Relaxed structures from a DFT study of these cases:
- a Ga vacancy near the interface of amorphous SiO2 on amorphous InGaZnO4
- a Ga vacancy with added 2 H near the interface of amorphous SiO2 on amorphous InGaZnO4

They can include metastable forms and reference structures, such as a clean host or a free molecule. Learned potentials proposed many of the starting structures, and made any amorphous part.

A periodic cell (Ga19H2In20O150Si35Zn20, charge +3), relaxed in r2SCAN:
246
Lattice="11 0 0 0 11 0 0 0 26.3236" pbc="T T T"
O 6.868 4.559 0.022
Si 9.296 10.143 0.103
O 7.601 10.013 0.19
O 6.681 1.925 0.427
O 4.605 10.312 0.389
O 9.724 0.594 0.568
O 4.614 3.804 0.605
Zn 0.45 5.802 0.606
O 1.538 7.487 0.575
Zn 8.791 2.2 0.697
Ga 6.271 0.191 0.78
O 2.058 2.579 0.752
O 1.895 10.438 0.827
In 5.44 5.833 0.95
O 9.553 6.014 1.084
O 9.99 9.066 1.143
O 6.739 7.468 1.2
Zn 2.995 3.961 1.93
Ga 0.849 8.852 1.863
In 8.712 7.604 2.03
In 1.747 1.093 2.178
O 9.097 3.164 2.331
O 1.041 4.819 2.289
Zn 4.478 9.546 2.459
O 6.087 10.935 2.578
O 4.334 5.496 2.707
O 2.509 8.568 2.86
Ga 10.675 3.731 3.015
O 3.407 0.043 3.212
O 6.06 2.997 3.197
O 10.796 7.609 3.174
O 0.631 10.421 3.184
O 3.176 2.652 3.377
O 0.572 2.21 3.624
Zn 3.549 7.088 3.585
Zn 7.875 2.59 3.672
In 4.943 1.361 3.831
Ga 5.582 4.636 3.83
O 8.12 8.632 3.827
Zn 0.721 6.052 3.92
O 7.088 5.727 4.034
O 5.013 8.36 3.988
Zn 7.27 10.376 4.052
Ga 2.19 9.978 4.162
O 8.515 0.852 4.412
O 10.252 4.696 4.616
Zn 6.644 7.51 4.644
In 10.644 0.65 4.741
O 2.394 6.251 4.908
Ga 2.45 2.336 5.044
In 9.92 8.289 4.962
O 1.864 0.62 5.44
O 5.776 10.98 5.359
O 4.858 4.782 5.519
O 7.331 3.208 5.655
In 8.271 5.137 5.689
O 2.729 9.091 5.684
O 4.282 2.153 5.785
Zn 4.823 9.22 5.825
O 10.837 9.871 5.868
O 1.891 3.657 6.245
Ga 3.163 5.047 6.198
O 0.228 7.041 6.202
Zn 10.888 3.774 6.305
O 8.611 7.195 6.27
O 10.214 1.937 6.394
In 8.031 1.325 6.488
Ga 1.958 7.592 6.458
O 6.094 7.88 6.621
Ga 5.64 3.534 6.757
Ga 4.707 0.809 7.028
O 8.265 10.279 7.019
In 2.074 10.558 7.305
O 3.165 6.474 7.371
O 9.509 4.838 7.452
Ga 7.637 8.575 7.499
O 4.335 10.088 7.573
O 6.132 1.778 7.663
O 6.718 4.931 7.661
Ga 10.157 6.681 7.692
Zn 10.088 9.918 7.698
O 4.115 4.026 7.942
Zn 5.369 6.567 7.945
O 3.089 1.248 8.173
O 1.661 8.626 8.164
Zn 10.483 1.752 8.392
O 8.517 2.159 8.437
O 0.406 0.054 8.54
Ga 2.625 2.995 8.48
O 9.37 8.198 8.505
Ga 8.082 4.054 8.704
O 0.78 3.198 8.841
O 0.443 6.109 8.95
O 6.951 8.968 9.221
In 2.386 6.956 9.368
O 4.501 7.532 9.429
Ga 6.832 1.463 9.462
In 4.939 9.524 9.641
Ga 10.948 4.561 9.81
Zn 5.015 4.261 9.881
Zn 1.078 9.543 9.922
O 6.751 3.246 9.961
O 5.405 0.494 10.14
O 9.14 4.445 10.204
O 3.369 3.011 10.286
In 8.568 8.88 10.512
O 3.41 5.62 10.624
O 2.952 10.039 10.623
O 6.173 5.705 10.657
O 10.366 9.912 10.734
In 3.342 1.033 10.786
O 8.093 0.77 10.866
O 9.316 1.632 10.912
H 8.9 6.212 11.098
O 1.528 7.963 11.101
Ga 4.81 6.682 11.328
O 0.691 4.814 11.473
O 9.217 7.051 11.487
Ga 10.665 0.483 11.619
Zn 2.582 4.188 11.577
O 1.278 1.298 11.767
In 7.984 3.242 11.76
H 6.935 5.384 11.95
O 4.803 8.439 11.988
In 0.288 6.825 12.324
O 5.883 2.57 12.378
O 7.591 9.241 12.383
In 2.788 8.911 12.68
O 7.429 4.983 12.755
Zn 7.963 0.179 12.938
O 3.722 1.028 12.905
O 4.549 5.744 13.152
O 9.916 10.922 13.246
Zn 0.505 4.054 13.315
Si 5.226 1.454 13.41
Zn 8.479 7.708 13.366
Ga 5.851 9.149 13.412
O 6.093 0.065 13.473
O 2.439 4.284 13.518
O 2.189 6.967 13.488
O 8.358 2.117 13.565
O 10.353 8.287 13.555
O 10.326 5.519 13.7
O 1.303 10.1 13.761
In 1.806 1.24 13.869
O 10.956 2.422 14.014
In 5.864 4.228 14.011
Si 3.118 5.722 13.976
Si 10.72 9.756 14.086
O 6.77 7.816 14.399
O 4.141 9.264 14.426
O 5.188 2.399 14.719
Si 9.475 2.423 14.726
Si 9.753 5.38 15.211
O 9.108 3.898 15.311
O 8.665 6.563 15.447
O 6.301 5.367 15.585
O 3.401 5.727 15.557
O 10.203 9.894 15.606
O 2.287 1.909 15.702
Si 7.035 6.766 15.652
O 9.549 1.4 15.956
Si 4.085 9.684 16.026
O 0.023 5.499 16.179
O 5.347 10.659 16.245
O 2.733 10.473 16.443
Si 9.402 10.916 16.59
O 7.82 10.646 16.658
Si 2.504 0.998 17.018
O 4.43 3.765 16.997
O 4.252 8.436 17.019
Si 3.595 5.139 17.061
O 6.674 7.435 17.069
Si 6.441 0.192 17.307
O 6.303 1.809 17.404
O 2.109 4.903 17.675
Si 0.572 5.419 17.69
O 3.768 1.451 17.923
Si 4.954 2.559 17.929
Si 5.266 7.516 17.888
O 1.224 1.093 17.985
O 4.467 6.121 18.011
O 10.014 10.747 18.06
O 0.502 6.923 18.286
O 10.609 4.446 18.545
O 6.249 10.612 18.805
Si 10.979 0.706 18.933
O 10.085 1.995 19.314
O 5.68 8.115 19.337
O 5.261 3.131 19.412
O 2.496 8.008 19.658
Si 10.348 3.496 19.827
Si 1.019 7.338 19.75
Si 5.713 9.628 19.961
O 0.501 10.98 20.266
O 4.17 9.916 20.372
O 3.092 4.173 20.464
O 0.028 8.4 20.463
O 1.124 6.001 20.646
Si 4.661 3.902 20.686
O 9.095 4.033 20.724
O 0.659 3.446 20.768
O 5.331 5.364 20.923
Si 3.215 8.738 20.923
Si 1.708 4.593 21.157
Si 0.541 9.72 21.267
O 6.544 9.779 21.336
O 4.002 7.606 21.785
O 2.047 9.431 21.802
O 4.878 3.025 22.027
Si 5.016 6.399 22.125
Si 8.766 3.95 22.303
O 6.446 7.023 22.522
O 7.461 3.05 22.576
O 10.643 10.013 22.559
O 1.891 4.742 22.752
O 5.932 0.86 22.926
O 8.885 8.087 22.889
Si 6.588 10.386 22.854
Si 6.017 2.457 23.016
O 8.522 5.426 23.002
O 10.081 3.4 23.068
Si 7.864 6.897 23.237
O 8.165 10.622 23.17
O 4.38 5.541 23.38
Si 9.357 9.569 23.387
Si 2.925 5.05 23.936
O 5.917 9.442 23.977
O 5.701 2.927 24.544
Si 10.537 3.426 24.618
O 0.706 2.334 24.835
O 2.954 3.675 24.819
O 2.397 6.318 24.82
O 7.625 6.933 24.864
O 9.714 9.583 24.968
O 2.971 0.921 25.245
O 10.882 4.928 25.209
O 2.829 9.087 25.164
O 9.129 3.182 25.433
Si 2.205 2.375 25.456
In 8.706 5.293 25.696
In 6.256 8.419 25.675
Si 2.759 7.569 25.78
Si 3.061 10.47 26.002
Si 5.906 3.241 26.107
O 4.32 7.328 26.293

A periodic cell (Ga19H2In20O150Si35Zn20, charge +1), relaxed in r2SCAN:
246
Lattice="11 0 0 0 11 0 0 0 26.3236" pbc="T T T"
O 6.858 4.556 0.031
Si 9.29 10.129 0.114
O 7.592 10.002 0.191
O 6.668 1.916 0.408
O 4.613 10.314 0.363
O 9.718 0.587 0.526
O 4.601 3.798 0.589
Zn 0.45 5.802 0.617
O 1.533 7.49 0.566
Zn 8.79 2.192 0.689
O 2.06 2.577 0.745
Ga 6.268 0.186 0.783
O 1.905 10.449 0.819
In 5.43 5.825 0.965
O 9.556 6.023 1.093
O 6.743 7.449 1.188
O 9.98 9.06 1.161
Zn 2.981 3.961 1.947
Ga 0.842 8.837 1.89
In 8.708 7.594 2.055
In 1.761 1.09 2.186
O 9.074 3.193 2.303
O 1.043 4.817 2.285
Zn 4.498 9.523 2.487
O 6.096 10.92 2.574
O 4.326 5.475 2.709
O 2.515 8.553 2.853
Ga 10.659 3.729 2.994
O 3.421 0.024 3.207
O 6.053 2.988 3.179
O 10.803 7.598 3.18
O 0.642 10.407 3.173
O 3.162 2.624 3.367
O 0.539 2.194 3.567
Zn 3.553 7.079 3.612
Zn 7.877 2.587 3.657
In 4.953 1.345 3.836
Ga 5.591 4.625 3.834
O 8.119 8.624 3.83
Zn 0.726 6.039 3.949
O 7.093 5.724 4.02
O 5.03 8.329 3.983
Zn 7.271 10.368 4.076
Ga 2.195 9.969 4.162
O 8.519 0.849 4.388
O 10.249 4.699 4.593
In 10.649 0.652 4.729
Zn 6.652 7.496 4.684
O 2.403 6.239 4.917
In 9.921 8.29 4.968
Ga 2.479 2.333 5.061
O 1.869 0.622 5.42
O 5.786 10.98 5.352
O 4.866 4.777 5.514
O 7.334 3.208 5.633
In 8.271 5.131 5.69
O 2.729 9.083 5.678
O 4.293 2.149 5.772
Zn 4.833 9.207 5.837
O 10.854 9.87 5.844
O 1.884 3.67 6.205
Ga 3.179 5.043 6.235
O 0.231 7.035 6.196
Zn 10.896 3.781 6.286
O 8.613 7.184 6.25
O 10.219 1.953 6.353
In 8.046 1.327 6.473
Ga 1.957 7.596 6.473
O 6.105 7.868 6.646
Ga 5.649 3.54 6.767
Ga 4.713 0.812 7.036
O 8.279 10.272 6.976
In 2.086 10.562 7.303
O 9.525 4.834 7.438
O 3.145 6.478 7.386
Ga 7.644 8.591 7.501
O 6.145 1.787 7.643
O 6.744 4.934 7.643
O 4.32 10.098 7.572
Ga 10.163 6.678 7.692
Zn 10.104 9.926 7.683
O 4.103 4.035 7.917
Zn 5.441 6.557 8.027
O 3.096 1.269 8.144
O 1.655 8.632 8.162
Zn 10.508 1.764 8.36
O 8.542 2.14 8.418
O 0.417 0.069 8.506
Ga 2.644 2.999 8.511
O 9.373 8.201 8.485
Ga 8.097 4.035 8.706
O 0.798 3.213 8.838
O 0.442 6.118 8.955
O 6.962 8.989 9.215
In 2.391 6.971 9.383
O 4.503 7.544 9.428
Ga 6.853 1.46 9.453
In 4.937 9.532 9.627
Ga 10.948 4.566 9.812
O 6.771 3.244 9.918
Zn 1.094 9.575 9.928
Zn 5.04 4.24 9.975
O 5.412 0.498 10.1
O 9.145 4.451 10.197
O 3.385 3.019 10.301
In 8.578 8.91 10.504
O 3.396 5.641 10.647
O 2.967 10.061 10.635
O 6.185 5.702 10.688
O 10.367 9.945 10.722
In 3.397 1.045 10.841
O 8.097 0.764 10.859
O 9.301 1.656 10.936
H 8.895 6.226 11.083
O 1.525 7.979 11.11
Ga 4.822 6.681 11.328
O 0.686 4.821 11.474
O 9.222 7.063 11.469
Ga 10.664 0.509 11.621
Zn 2.584 4.207 11.592
O 1.288 1.306 11.777
In 7.913 3.236 11.769
H 6.922 5.383 11.973
O 4.799 8.438 11.999
O 5.875 2.552 12.319
In 0.289 6.834 12.319
O 7.583 9.247 12.363
In 2.787 8.911 12.675
O 7.426 4.986 12.785
Zn 7.952 0.19 12.924
O 3.733 1.061 12.945
O 4.542 5.741 13.176
O 9.911 10.929 13.245
Zn 0.484 4.059 13.301
Zn 8.468 7.715 13.33
Si 5.259 1.503 13.429
Ga 5.855 9.166 13.404
O 6.089 0.073 13.474
O 2.419 4.29 13.535
O 2.179 6.972 13.502
O 8.329 2.117 13.589
O 10.343 8.294 13.552
O 10.318 5.537 13.705
O 1.302 10.104 13.76
In 1.812 1.262 13.882
O 10.928 2.426 13.981
In 5.859 4.211 14.05
Si 3.111 5.726 13.984
Si 10.719 9.764 14.074
O 6.793 7.84 14.401
O 4.143 9.259 14.433
Si 9.465 2.427 14.72
O 5.229 2.389 14.762
Si 9.748 5.387 15.213
O 9.113 3.902 15.323
O 8.669 6.564 15.489
O 6.286 5.403 15.597
O 3.372 5.744 15.572
O 10.207 9.9 15.601
O 2.177 1.919 15.733
Si 7.037 6.786 15.655
O 9.564 1.412 15.963
Si 4.082 9.69 16.024
O 0.029 5.497 16.177
O 5.358 10.643 16.258
O 2.734 10.485 16.432
Si 9.413 10.925 16.582
O 7.832 10.658 16.669
Si 2.487 1.007 17.011
O 4.412 3.775 17
O 4.228 8.447 17.034
Si 3.596 5.153 17.065
O 6.673 7.485 17.064
Si 6.446 0.197 17.305
O 6.312 1.812 17.415
O 2.113 4.931 17.706
Si 0.571 5.42 17.685
O 3.772 1.445 17.902
Si 4.947 2.557 17.903
Si 5.265 7.532 17.877
O 4.479 6.131 18.013
O 1.258 1.059 18.054
O 10.025 10.739 18.055
O 0.472 6.923 18.291
O 10.611 4.439 18.541
O 6.258 10.619 18.812
Si 10.983 0.688 18.945
O 10.085 1.983 19.313
O 5.675 8.119 19.338
O 5.256 3.122 19.397
O 2.479 8.017 19.646
Si 1.01 7.333 19.746
Si 10.351 3.483 19.815
Si 5.713 9.632 19.957
O 0.448 10.966 20.303
O 4.168 9.916 20.373
O 3.095 4.157 20.478
O 0.02 8.379 20.483
O 1.135 5.995 20.636
Si 4.667 3.885 20.674
O 9.097 4.018 20.713
O 0.66 3.44 20.761
O 5.334 5.349 20.915
Si 3.211 8.735 20.909
Si 1.707 4.585 21.153
Si 0.53 9.702 21.287
O 6.541 9.783 21.335
O 3.99 7.591 21.763
O 2.048 9.424 21.798
O 4.895 3.005 22.014
Si 5.007 6.387 22.111
Si 8.771 3.941 22.293
O 6.43 7.016 22.515
O 7.475 3.025 22.565
O 10.658 9.969 22.601
O 1.876 4.746 22.748
O 5.941 0.85 22.949
O 8.867 8.071 22.882
Si 6.596 10.375 22.859
Si 6.027 2.449 23.016
O 8.506 5.419 22.961
O 10.091 3.412 23.062
Si 7.849 6.879 23.232
O 8.177 10.61 23.165
O 4.367 5.529 23.362
Si 9.35 9.541 23.404
Si 2.913 5.052 23.932
O 5.931 9.419 23.971
O 5.707 2.944 24.533
Si 10.526 3.438 24.622
O 0.696 2.34 24.833
O 2.944 3.675 24.806
O 2.398 6.33 24.805
O 7.613 6.905 24.855
O 9.691 9.53 24.984
O 2.967 0.925 25.227
O 10.882 4.931 25.215
O 2.832 9.09 25.158
O 9.108 3.185 25.41
Si 2.197 2.376 25.454
In 8.703 5.284 25.729
In 6.257 8.411 25.683
Si 2.756 7.574 25.78
Si 3.065 10.476 25.998
Si 5.898 3.24 26.105
O 4.317 7.321 26.288

A periodic cell (Ga19H2In20O150Si35Zn20, charge -1), relaxed in r2SCAN:
246
Lattice="11 0 0 0 11 0 0 0 26.3236" pbc="T T T"
O 6.874 4.552 0.008
Si 9.311 10.087 0.09
O 4.753 10.315 0.08
O 7.618 9.977 0.167
O 9.746 0.57 0.38
O 6.715 1.903 0.415
O 1.56 7.498 0.53
Zn 8.843 2.163 0.648
O 4.634 3.773 0.579
Zn 0.472 5.802 0.579
O 2.177 2.523 0.738
Ga 6.285 0.168 0.752
O 2.102 10.451 0.837
In 5.418 5.807 0.969
O 9.572 6.059 0.99
O 6.676 7.464 1.154
O 10.008 9.069 1.171
In 8.666 7.585 1.935
Ga 0.942 8.754 1.922
Zn 3.01 3.906 2.013
In 1.937 1.039 2.228
O 9.042 3.303 2.171
O 1.092 4.773 2.179
O 6.094 10.793 2.514
O 4.333 5.42 2.716
Ga 10.699 3.667 2.849
O 2.736 8.485 2.843
Zn 4.665 9.398 2.752
O 10.96 7.525 3.096
O 0.417 2.034 3.248
O 5.994 2.868 3.17
O 0.749 10.261 3.182
O 3.555 10.958 3.35
O 3.129 2.551 3.458
Zn 7.874 2.599 3.515
O 8.161 8.572 3.672
Ga 5.601 4.537 3.833
Zn 3.684 7.017 3.773
O 7.054 5.665 3.942
Zn 0.826 5.963 3.911
Zn 7.485 10.34 3.877
In 5.097 1.216 4.068
O 8.566 0.919 4.224
Ga 2.285 9.874 4.167
O 5.154 8.235 4.287
O 10.394 4.605 4.462
In 10.656 0.68 4.648
In 9.963 8.255 4.807
O 2.443 6.155 4.943
Zn 6.859 7.433 4.923
Ga 2.599 2.219 5.206
O 6.251 10.883 5.312
O 1.74 0.579 5.41
O 7.354 3.204 5.531
O 4.823 4.592 5.497
In 8.441 4.995 5.459
O 2.656 9.054 5.725
O 10.178 10.008 5.787
O 4.262 1.829 5.938
O 8.624 7.019 5.878
Zn 5.09 9.329 6
O 0.215 7.145 6.111
O 10.177 1.978 6.261
O 1.93 3.593 6.262
Zn 10.964 3.771 6.282
Ga 3.204 5.014 6.312
In 8.016 1.304 6.372
Ga 1.922 7.581 6.551
Ga 5.74 3.591 6.813
O 6.261 7.963 6.962
O 9.609 4.853 7.252
In 2.122 10.572 7.297
O 2.966 6.398 7.468
Ga 10.037 6.714 7.527
O 6.234 1.908 7.569
O 4.292 10.177 7.564
Ga 4.647 0.987 7.725
O 6.765 4.934 7.683
Zn 10.019 10.001 7.731
O 8.012 10.715 7.839
O 4.104 3.976 7.932
Ga 7.514 8.891 7.919
O 1.617 8.712 8.198
O 2.892 1.328 8.337
Zn 10.532 1.825 8.287
O 9.25 8.264 8.256
O 0.405 0.12 8.388
O 8.643 2.254 8.43
Ga 2.549 3.12 8.544
Zn 5.792 6.556 8.546
O 0.726 3.353 8.807
Ga 8.042 4.042 8.759
O 0.356 6.292 8.824
Ga 7.119 1.26 9.335
In 2.271 7.052 9.426
O 4.376 7.612 9.472
O 5.262 0.63 9.63
Ga 10.796 4.758 9.654
O 6.871 8.882 9.656
In 4.831 9.567 9.769
O 6.772 3.1 9.91
Zn 5.05 4.035 9.991
O 9.023 4.969 9.951
Zn 1.016 9.708 9.977
O 3.322 3.115 10.339
O 5.974 5.7 10.451
O 2.933 10.156 10.7
O 10.357 10.363 10.704
O 3.147 5.763 10.774
In 8.488 9.463 10.832
In 3.222 1.152 10.934
H 8.878 6.632 10.912
O 7.806 0.592 10.964
O 1.404 8.118 11.159
Ga 4.672 6.65 11.33
O 9.748 2.541 11.385
O 0.516 4.976 11.357
O 9.182 7.376 11.478
Zn 2.322 4.247 11.571
Ga 10.56 0.916 11.707
In 7.717 2.721 11.781
O 1.288 1.593 11.864
H 7.028 5.156 11.863
O 4.729 8.423 12.051
O 5.674 2.436 12.336
In 0.224 6.883 12.36
Zn 10.49 3.872 12.582
O 7.404 4.67 12.636
In 2.701 8.943 12.742
O 7.561 9.313 12.714
O 3.58 1.032 13.046
O 4.497 5.651 13.142
O 9.907 0.026 13.269
Zn 7.884 0.192 13.255
Zn 8.484 7.722 13.428
Si 5.098 1.441 13.512
O 2.379 4.134 13.515
O 2.136 6.864 13.485
Ga 5.778 9.104 13.492
O 5.932 0.038 13.575
O 10.129 5.526 13.629
O 10.343 8.362 13.632
O 1.323 10.152 13.748
In 1.842 1.966 13.923
O 8.172 2.052 13.906
Si 3.044 5.59 13.939
In 5.829 4.15 13.986
O 10.807 2.65 14.08
Si 10.769 9.864 14.062
O 6.664 7.661 14.373
O 4.087 9.171 14.51
O 5.086 2.397 14.798
Si 9.403 2.486 14.889
Si 9.709 5.396 15.184
O 9.02 3.963 15.464
O 3.361 5.623 15.531
O 8.635 6.586 15.502
O 6.319 5.252 15.594
Si 6.984 6.678 15.64
O 10.279 10.007 15.617
O 2.092 1.998 15.906
O 0.017 5.557 16.116
Si 4.033 9.67 16.065
O 9.641 1.506 16.151
O 5.345 10.586 16.275
O 2.711 10.497 16.471
O 7.854 10.693 16.564
Si 9.448 10.967 16.605
Si 3.556 5.092 17.044
O 6.598 7.4 17.037
Si 2.451 0.995 17.081
O 4.385 3.727 17.068
O 4.172 8.453 17.111
Si 6.468 0.163 17.259
O 6.3 1.769 17.404
Si 0.541 5.434 17.625
O 2.065 4.894 17.677
Si 4.941 2.499 17.928
Si 5.215 7.487 17.875
O 3.764 1.394 17.967
O 4.409 6.098 17.996
O 9.959 10.72 18.115
O 1.257 0.968 18.174
O 0.5 6.932 18.259
O 10.558 4.48 18.498
O 6.358 10.544 18.759
Si 10.922 0.674 18.996
O 10.051 2.008 19.298
O 5.687 8.062 19.33
O 5.306 3.045 19.422
O 2.528 8.051 19.593
Si 1.077 7.332 19.7
Si 10.321 3.516 19.771
Si 5.785 9.587 19.911
O 4.252 9.919 20.342
O 0.308 10.979 20.397
O 3.1 4.019 20.458
O 0.086 8.355 20.47
O 1.258 5.991 20.575
O 0.638 3.467 20.702
Si 4.68 3.819 20.673
O 9.092 4.055 20.705
O 5.279 5.316 20.869
Si 3.263 8.758 20.859
Si 1.737 4.554 21.108
Si 0.554 9.678 21.298
O 6.639 9.758 21.269
O 4.006 7.595 21.725
O 2.107 9.48 21.729
O 4.934 2.979 22.032
Si 5 6.368 22.066
Si 8.798 3.928 22.291
O 6.452 6.948 22.428
O 7.516 2.989 22.55
O 1.892 4.719 22.704
O 10.749 9.829 22.669
O 8.87 8.014 22.842
Si 6.683 10.336 22.799
O 6.016 0.808 22.914
Si 6.074 2.408 23.018
O 10.136 3.398 23.026
O 8.508 5.381 23.007
O 8.265 10.574 23.111
Si 7.828 6.853 23.226
O 4.362 5.532 23.327
Si 9.386 9.458 23.403
Si 2.907 5.054 23.903
O 6.025 9.329 23.855
O 5.754 2.892 24.534
Si 10.558 3.433 24.596
O 2.371 6.351 24.735
O 0.732 2.35 24.841
O 2.961 3.692 24.789
O 7.566 6.901 24.834
O 9.682 9.409 24.983
O 2.984 0.922 25.14
O 2.841 9.091 25.1
O 10.902 4.931 25.17
Si 2.243 2.37 25.449
O 9.129 3.173 25.356
In 8.703 5.266 25.667
Si 2.763 7.578 25.727
In 6.188 8.447 25.665
Si 3.155 10.482 25.923
Si 5.936 3.219 26.109
O 4.314 7.277 26.208

A periodic cell (Ga19H2In20O150Si35Zn20, charge -1), relaxed in r2SCAN:
246
Lattice="11 0 0 0 11 0 0 0 26.3236" pbc="T T T"
O 6.882 4.543 -0.001
Si 9.322 10.076 0.094
O 4.766 10.304 0.069
O 7.629 9.966 0.162
O 9.757 0.557 0.395
O 6.727 1.891 0.403
O 1.563 7.483 0.528
Zn 8.845 2.151 0.649
O 4.646 3.755 0.575
Zn 0.468 5.788 0.603
Ga 6.297 0.157 0.747
O 2.182 2.513 0.743
O 2.114 10.445 0.824
In 5.425 5.795 0.959
O 9.565 6.036 1.004
O 6.68 7.456 1.157
O 10.014 9.051 1.171
In 8.67 7.577 1.94
Ga 0.946 8.734 1.925
Zn 3.009 3.893 2.013
In 1.931 1.02 2.226
O 9.043 3.243 2.206
O 1.08 4.745 2.199
O 6.102 10.781 2.507
O 4.335 5.397 2.701
Zn 4.67 9.384 2.748
O 2.731 8.467 2.841
Ga 10.694 3.635 2.877
O 10.962 7.497 3.093
O 6.018 2.842 3.172
O 0.767 10.261 3.155
O 0.441 2.021 3.297
O 3.551 10.941 3.329
O 3.152 2.545 3.465
Zn 7.887 2.522 3.551
O 8.18 8.56 3.691
Ga 5.598 4.511 3.818
Zn 3.682 6.994 3.751
O 7.058 5.632 3.939
Zn 0.809 5.931 3.935
Zn 7.439 10.304 3.917
In 5.077 1.205 4.048
Ga 2.284 9.86 4.167
O 8.584 0.839 4.288
O 5.159 8.197 4.258
O 10.375 4.565 4.493
In 10.683 0.64 4.679
In 9.974 8.204 4.818
O 2.449 6.136 4.93
Zn 6.848 7.402 4.906
Ga 2.62 2.236 5.215
O 6.155 10.845 5.293
O 1.802 0.584 5.407
O 4.825 4.591 5.483
In 8.409 4.968 5.473
O 7.344 3.147 5.551
O 2.711 9.027 5.713
O 10.586 9.874 5.776
O 8.608 7.002 5.886
O 4.311 1.896 5.951
Zn 5.036 9.285 5.998
O 0.222 7.028 6.1
O 10.192 1.922 6.31
O 1.932 3.592 6.287
Zn 10.95 3.722 6.31
Ga 3.214 5.019 6.308
In 8.026 1.291 6.424
Ga 1.917 7.562 6.523
Ga 5.708 3.531 6.788
O 6.225 7.906 6.951
O 9.565 4.799 7.269
In 2.091 10.54 7.277
O 3.007 6.416 7.451
Ga 10.063 6.643 7.545
O 8.196 10.52 7.51
O 6.226 1.851 7.633
O 6.745 4.894 7.642
O 4.279 10.168 7.589
Ga 4.611 0.977 7.711
Zn 10.098 9.877 7.671
Ga 7.553 8.813 7.838
O 4.095 3.968 7.933
O 1.573 8.673 8.156
O 2.859 1.32 8.291
Zn 10.489 1.75 8.346
O 9.267 8.166 8.283
O 0.403 0.065 8.426
O 8.592 2.206 8.477
Ga 2.515 3.107 8.517
Zn 5.748 6.567 8.492
Ga 8.047 4.052 8.722
O 0.688 3.297 8.816
O 0.39 6.2 8.812
In 2.262 7.049 9.408
Ga 6.972 1.401 9.462
O 4.355 7.647 9.471
O 6.879 9.015 9.561
O 5.175 0.677 9.696
Ga 10.793 4.702 9.69
In 4.817 9.593 9.764
O 6.735 3.209 9.942
Zn 4.984 4.137 9.934
O 9.018 4.934 9.963
Zn 0.995 9.731 9.988
O 3.292 3.121 10.312
O 5.981 5.774 10.405
O 3.185 5.75 10.729
O 2.901 10.169 10.709
O 10.341 10.398 10.742
In 8.471 9.513 10.788
In 3.215 1.167 10.937
H 8.865 6.663 10.892
O 7.775 0.665 10.983
O 1.391 8.117 11.131
Ga 4.674 6.698 11.306
O 9.777 2.583 11.404
O 0.532 4.993 11.37
O 9.171 7.408 11.453
Zn 2.342 4.264 11.565
Ga 10.565 0.947 11.742
In 7.761 2.865 11.797
O 1.292 1.617 11.892
H 6.995 5.248 11.85
O 4.728 8.465 12.038
O 5.722 2.493 12.361
In 0.201 6.909 12.35
Zn 10.564 3.885 12.627
O 7.381 4.791 12.637
In 2.689 8.965 12.725
O 7.537 9.356 12.659
O 3.604 1.081 13.037
O 4.487 5.697 13.126
Zn 7.871 0.259 13.18
O 9.889 0.064 13.292
Zn 8.46 7.77 13.385
Si 5.118 1.491 13.517
O 2.38 4.165 13.509
O 2.125 6.894 13.471
Ga 5.776 9.153 13.482
O 5.943 0.083 13.592
O 10.134 5.548 13.634
O 10.318 8.392 13.617
O 1.308 10.166 13.734
In 1.868 1.993 13.939
O 8.185 2.115 13.887
Si 3.039 5.626 13.93
In 5.815 4.2 13.982
O 10.827 2.665 14.114
Si 10.754 9.887 14.061
O 6.68 7.717 14.365
O 4.084 9.205 14.497
O 5.074 2.446 14.803
Si 9.405 2.515 14.899
Si 9.709 5.43 15.192
O 9.029 3.993 15.476
O 3.361 5.647 15.521
O 8.638 6.618 15.512
O 6.312 5.306 15.582
Si 6.991 6.727 15.633
O 10.283 10.022 15.621
O 2.101 2.038 15.921
O 0.02 5.588 16.12
Si 4.029 9.697 16.056
O 9.618 1.521 16.153
O 5.345 10.603 16.277
O 2.711 10.532 16.459
O 7.854 10.694 16.579
Si 9.445 10.98 16.607
Si 3.561 5.114 17.035
O 6.591 7.449 17.025
Si 2.458 1.023 17.087
O 4.395 3.752 17.066
O 4.155 8.475 17.1
Si 6.469 0.178 17.262
O 6.306 1.786 17.393
Si 0.548 5.451 17.626
O 2.071 4.911 17.669
Si 4.952 2.522 17.922
Si 5.208 7.518 17.863
O 3.773 1.418 17.97
O 4.411 6.124 17.984
O 9.968 10.736 18.115
O 1.264 0.989 18.178
O 0.511 6.945 18.27
O 10.567 4.492 18.498
O 6.349 10.573 18.767
Si 10.929 0.687 18.998
O 10.056 2.019 19.303
O 5.679 8.085 19.321
O 5.325 3.066 19.414
O 2.54 8.062 19.606
Si 1.09 7.34 19.71
Si 10.33 3.528 19.772
Si 5.786 9.605 19.915
O 3.111 4.021 20.45
O 4.258 9.935 20.363
O 0.319 10.987 20.395
O 0.096 8.361 20.48
O 1.273 5.997 20.582
O 0.649 3.473 20.7
Si 4.692 3.829 20.667
O 9.106 4.069 20.712
O 5.282 5.33 20.868
Si 3.272 8.768 20.875
Si 1.75 4.556 21.106
Si 0.562 9.688 21.302
O 6.651 9.758 21.268
O 4.017 7.605 21.738
O 2.112 9.489 21.741
O 4.948 2.984 22.023
Si 5.008 6.374 22.072
Si 8.81 3.929 22.296
O 6.464 6.947 22.431
O 7.529 2.988 22.547
O 1.908 4.709 22.702
O 10.751 9.843 22.668
O 8.882 8.014 22.846
Si 6.688 10.334 22.799
O 6.022 0.807 22.903
Si 6.085 2.407 23.01
O 10.146 3.398 23.032
O 8.518 5.38 23.02
O 8.268 10.572 23.121
Si 7.839 6.854 23.231
O 4.374 5.53 23.33
Si 9.394 9.46 23.407
Si 2.919 5.049 23.904
O 6.028 9.328 23.853
O 5.762 2.887 24.526
Si 10.57 3.428 24.604
O 2.377 6.346 24.729
O 0.744 2.345 24.844
O 2.97 3.689 24.795
O 7.574 6.904 24.839
O 9.699 9.408 24.984
O 3 0.92 25.136
O 2.849 9.081 25.095
O 10.911 4.925 25.18
O 9.141 3.165 25.364
Si 2.255 2.364 25.452
In 8.711 5.262 25.662
Si 2.767 7.569 25.725
In 6.189 8.444 25.665
Si 3.166 10.474 25.915
Si 5.947 3.208 26.102
O 4.318 7.268 26.208
